Relaxed structures from a DFT study of gaseous CrI; name: chromium monoiodide

They can include metastable forms and fragments. An ion may have rearranged or come apart. Learned potentials proposed many of the starting structures.

The neutral form of CrI (1 Cr and 1 I atoms, sextet), relaxed in ωB97X-D3(BJ):
2
pbc="F F F"
Cr 0.018 -0.452 -1.186
I -0.018 0.452 1.186

The cation of CrI (1 Cr and 1 I atoms, charge +1, quintet), relaxed in ωB97X-D3(BJ):
2
pbc="F F F"
Cr 0.056 -0.429 -1.153
I -0.056 0.429 1.153

The anion of CrI (1 Cr and 1 I atoms, charge -1, septet), relaxed in ωB97X-D3(BJ):
2
pbc="F F F"
Cr 0.062 -0.477 -1.282
I -0.062 0.477 1.282
